Relaxed structures: Hf2HgN

Superlattices of Hf2HgN and Hf2AgN were built with (0001) interfaces. Each has n planes of Hg and then n of Ag, and n was varied. Indices refer to the conventional cell of the ordered crystal (P63/mmc). Each stands free: its atoms and lattice relaxed, so the two kinds of layer share one in-plane lattice. The two pure crystals are given unstrained, in the same structure.

Hf2HgN (P63/mmc), relaxed in r2SCAN (our DFT code):
{"group": "P6_3/mmc", "cell": {"a": 3.273, "c": 14.278}, "sites": [["Hf", "4f", "1/3", "2/3", 0.5841], ["Hg", "2c", "1/3", "2/3", 0.25], ["N", "2a", 0, 0, 0]]}

Hf2HgN (P63/mmc), relaxed in PBEsol (our DFT code):
{"group": "P6_3/mmc", "cell": {"a": 3.25, "c": 14.191}, "sites": [["Hf", "4f", "1/3", "2/3", 0.5842], ["Hg", "2c", "1/3", "2/3", 0.25], ["N", "2a", 0, 0, 0]]}

Hf2HgN (P63/mmc), relaxed in OFR2 (VASP):
{"group": "P6_3/mmc", "cell": {"a": 3.252, "c": 14.181}, "sites": [["Hf", "4f", "1/3", "2/3", 0.5842], ["Hg", "2c", "1/3", "2/3", 0.25], ["N", "2a", 0, 0, 0]]}

Hf2HgN (P63/mmc), relaxed in r2SCAN+SOC (our DFT code):
{"group": "P6_3/mmc", "cell": {"a": 3.272, "c": 14.198}, "sites": [["Hf", "4f", "1/3", "2/3", 0.5845], ["Hg", "2c", "1/3", "2/3", 0.25], ["N", "2a", 0, 0, 0]]}

Hf2HgN (P63/mmc), relaxed in HSE12+SOC (our DFT code):
{"group": "P6_3/mmc", "cell": {"a": 3.27, "c": 14.237}, "sites": [["Hf", "4f", "1/3", "2/3", 0.5841], ["Hg", "2c", "1/3", "2/3", 0.25], ["N", "2a", 0, 0, 0]]}

Hf2HgN (P63/mmc), relaxed in HSE06 (our DFT code):
{"group": "P6_3/mmc", "cell": {"a": 3.275, "c": 14.308}, "sites": [["Hf", "4f", "1/3", "2/3", 0.5837], ["Hg", "2c", "1/3", "2/3", 0.25], ["N", "2a", 0, 0, 0]]}

Hf2HgN (P63/mmc), relaxed in LDA (SIESTA):
{"group": "P6_3/mmc", "cell": {"a": 3.21, "c": 13.93}, "sites": [["Hf", "4f", "1/3", "2/3", 0.5851], ["Hg", "2c", "1/3", "2/3", 0.25], ["N", "2a", 0, 0, 0]]}

Hf4AgHgN2 (P-6m2), 1 + 1 superlattice, relaxed in PBEsol (our DFT code):
{"group": "P-6m2", "cell": {"a": 3.222, "c": 14.216}, "sites": [["Ag", "1e", "2/3", "1/3", 0], ["Hf", "2h", "1/3", "2/3", 0.1626], ["Hf", "2i", "2/3", "1/3", 0.3336], ["Hg", "1d", "1/3", "2/3", 0.5], ["N", "2g", 0, 0, 0.2491]]}

Hf4AgHgN2 (P-6m2), 1 + 1 superlattice, relaxed in OFR2 (VASP):
{"group": "P-6m2", "cell": {"a": 3.223, "c": 14.214}, "sites": [["Ag", "1e", "2/3", "1/3", 0], ["Hf", "2h", "1/3", "2/3", 0.1626], ["Hf", "2i", "2/3", "1/3", 0.3337], ["Hg", "1d", "1/3", "2/3", 0.5], ["N", "2g", 0, 0, 0.2492]]}

Hf4AgHgN2 (P-6m2), 1 + 1 superlattice, relaxed in r2SCAN+SOC (our DFT code):
{"group": "P-6m2", "cell": {"a": 3.242, "c": 14.28}, "sites": [["Ag", "1e", "2/3", "1/3", 0], ["Hf", "2h", "1/3", "2/3", 0.1636], ["Hf", "2i", "2/3", "1/3", 0.3346], ["Hg", "1d", "1/3", "2/3", 0.5], ["N", "2g", 0, 0, 0.2505]]}

Hf4AgHgN2 (P-6m2), 1 + 1 superlattice, relaxed in HSE12+SOC (our DFT code):
{"group": "P-6m2", "cell": {"a": 3.241, "c": 14.37}, "sites": [["Ag", "1e", "2/3", "1/3", 0], ["Hf", "2h", "1/3", "2/3", 0.1652], ["Hf", "2i", "2/3", "1/3", 0.3345], ["Hg", "1d", "1/3", "2/3", 0.5], ["N", "2g", 0, 0, 0.2513]]}

Hf4AgHgN2 (P-6m2), 1 + 1 superlattice, relaxed in HSE06 (our DFT code):
{"group": "P-6m2", "cell": {"a": 3.247, "c": 14.392}, "sites": [["Ag", "1e", "2/3", "1/3", 0], ["Hf", "2h", "1/3", "2/3", 0.1644], ["Hf", "2i", "2/3", "1/3", 0.3336], ["Hg", "1d", "1/3", "2/3", 0.5], ["N", "2g", 0, 0, 0.2503]]}

Hf4AgHgN2 (P-6m2), 1 + 1 superlattice, relaxed in LDA (SIESTA):
{"group": "P-6m2", "cell": {"a": 3.182, "c": 14.004}, "sites": [["Ag", "1e", "2/3", "1/3", 0], ["Hf", "2h", "1/3", "2/3", 0.1626], ["Hf", "2i", "2/3", "1/3", 0.3352], ["Hg", "1d", "1/3", "2/3", 0.5], ["N", "2g", 0, 0, 0.2498]]}

Hf4AgHgN2 (P-3m1), 2 + 2 superlattice, relaxed in PBEsol (our DFT code):
{"group": "P-3m1", "cell": {"a": 3.22, "c": 28.458}, "sites": [["Ag", "2d", "1/3", "2/3", 0.1243], ["Hf", "2d", "1/3", "2/3", 0.2913], ["Hf", "2d", "1/3", "2/3", 0.4575], ["Hf", "2d", "1/3", "2/3", 0.7944], ["Hf", "2d", "1/3", "2/3", 0.9569], ["Hg", "2d", "1/3", "2/3", 0.6256], ["N", "1a", 0, 0, 0], ["N", "1b", 0, 0, 0.5], ["N", "2c", 0, 0, 0.249]]}

Hf4AgHgN2 (P-3m1), 2 + 2 superlattice, relaxed in OFR2 (VASP):
{"group": "P-3m1", "cell": {"a": 3.222, "c": 28.443}, "sites": [["Ag", "2d", "1/3", "2/3", 0.1244], ["Hf", "2d", "1/3", "2/3", 0.2914], ["Hf", "2d", "1/3", "2/3", 0.4575], ["Hf", "2d", "1/3", "2/3", 0.7944], ["Hf", "2d", "1/3", "2/3", 0.9568], ["Hg", "2d", "1/3", "2/3", 0.6255], ["N", "1a", 0, 0, 0], ["N", "1b", 0, 0, 0.5], ["N", "2c", 0, 0, 0.2492]]}

Hf4AgHgN2 (P-3m1), 2 + 2 superlattice, relaxed in r2SCAN+SOC (our DFT code):
{"group": "P-3m1", "cell": {"a": 3.242, "c": 28.56}, "sites": [["Ag", "2d", "1/3", "2/3", 0.1249], ["Hf", "2d", "1/3", "2/3", 0.2924], ["Hf", "2d", "1/3", "2/3", 0.4576], ["Hf", "2d", "1/3", "2/3", 0.7934], ["Hf", "2d", "1/3", "2/3", 0.9568], ["Hg", "2d", "1/3", "2/3", 0.625], ["N", "1a", 0, 0, 0], ["N", "1b", 0, 0, 0.5], ["N", "2c", 0, 0, 0.2503]]}

Hf4AgHgN2 (P-3m1), 2 + 2 superlattice, relaxed in HSE12+SOC (our DFT code):
{"group": "P-3m1", "cell": {"a": 3.241, "c": 28.752}, "sites": [["Ag", "2d", "1/3", "2/3", 0.1253], ["Hf", "2d", "1/3", "2/3", 0.2927], ["Hf", "2d", "1/3", "2/3", 0.4582], ["Hf", "2d", "1/3", "2/3", 0.792], ["Hf", "2d", "1/3", "2/3", 0.9573], ["Hg", "2d", "1/3", "2/3", 0.6246], ["N", "1a", 0, 0, 0], ["N", "1b", 0, 0, 0.5], ["N", "2c", 0, 0, 0.2512]]}

Hf4AgHgN2 (P-3m1), 2 + 2 superlattice, relaxed in HSE06 (our DFT code):
{"group": "P-3m1", "cell": {"a": 3.246, "c": 28.812}, "sites": [["Ag", "2d", "1/3", "2/3", 0.125], ["Hf", "2d", "1/3", "2/3", 0.2919], ["Hf", "2d", "1/3", "2/3", 0.4582], ["Hf", "2d", "1/3", "2/3", 0.7926], ["Hf", "2d", "1/3", "2/3", 0.9573], ["Hg", "2d", "1/3", "2/3", 0.6249], ["N", "1a", 0, 0, 0], ["N", "1b", 0, 0, 0.5], ["N", "2c", 0, 0, 0.2504]]}

Hf4AgHgN2 (P-3m1), 2 + 2 superlattice, relaxed in LDA (SIESTA):
{"group": "P-3m1", "cell": {"a": 3.181, "c": 28.028}, "sites": [["Ag", "2d", "1/3", "2/3", 0.1247], ["Hf", "2d", "1/3", "2/3", 0.2924], ["Hf", "2d", "1/3", "2/3", 0.4572], ["Hf", "2d", "1/3", "2/3", 0.794], ["Hf", "2d", "1/3", "2/3", 0.9565], ["Hg", "2d", "1/3", "2/3", 0.6252], ["N", "1a", 0, 0, 0], ["N", "1b", 0, 0, 0.5], ["N", "2c", 0, 0, 0.2497]]}

Hf2AgN (P63/mmc), relaxed in r2SCAN (our DFT code):
{"group": "P6_3/mmc", "cell": {"a": 3.214, "c": 14.364}, "sites": [["Ag", "2c", "1/3", "2/3", 0.25], ["Hf", "4f", "1/3", "2/3", 0.5868], ["N", "2a", 0, 0, 0]]}

Hf2AgN (P63/mmc), relaxed in PBEsol (our DFT code):
{"group": "P6_3/mmc", "cell": {"a": 3.192, "c": 14.233}, "sites": [["Ag", "2c", "1/3", "2/3", 0.25], ["Hf", "4f", "1/3", "2/3", 0.587], ["N", "2a", 0, 0, 0]]}

Hf2AgN (P63/mmc), relaxed in OFR2 (VASP):
{"group": "P6_3/mmc", "cell": {"a": 3.192, "c": 14.238}, "sites": [["Ag", "2c", "1/3", "2/3", 0.25], ["Hf", "4f", "1/3", "2/3", 0.5871], ["N", "2a", 0, 0, 0]]}

Hf2AgN (P63/mmc), relaxed in r2SCAN+SOC (our DFT code):
{"group": "P6_3/mmc", "cell": {"a": 3.211, "c": 14.358}, "sites": [["Ag", "2c", "1/3", "2/3", 0.25], ["Hf", "4f", "1/3", "2/3", 0.5868], ["N", "2a", 0, 0, 0]]}

Hf2AgN (P63/mmc), relaxed in HSE12+SOC (our DFT code):
{"group": "P6_3/mmc", "cell": {"a": 3.212, "c": 14.488}, "sites": [["Ag", "2c", "1/3", "2/3", 0.25], ["Hf", "4f", "1/3", "2/3", 0.5853], ["N", "2a", 0, 0, 0]]}

Hf2AgN (P63/mmc), relaxed in HSE06 (our DFT code):
{"group": "P6_3/mmc", "cell": {"a": 3.217, "c": 14.485}, "sites": [["Ag", "2c", "1/3", "2/3", 0.25], ["Hf", "4f", "1/3", "2/3", 0.5854], ["N", "2a", 0, 0, 0]]}

Hf2AgN (P63/mmc), relaxed in LDA (SIESTA):
{"group": "P6_3/mmc", "cell": {"a": 3.153, "c": 14.063}, "sites": [["Ag", "2c", "1/3", "2/3", 0.25], ["Hf", "4f", "1/3", "2/3", 0.5875], ["N", "2a", 0, 0, 0]]}
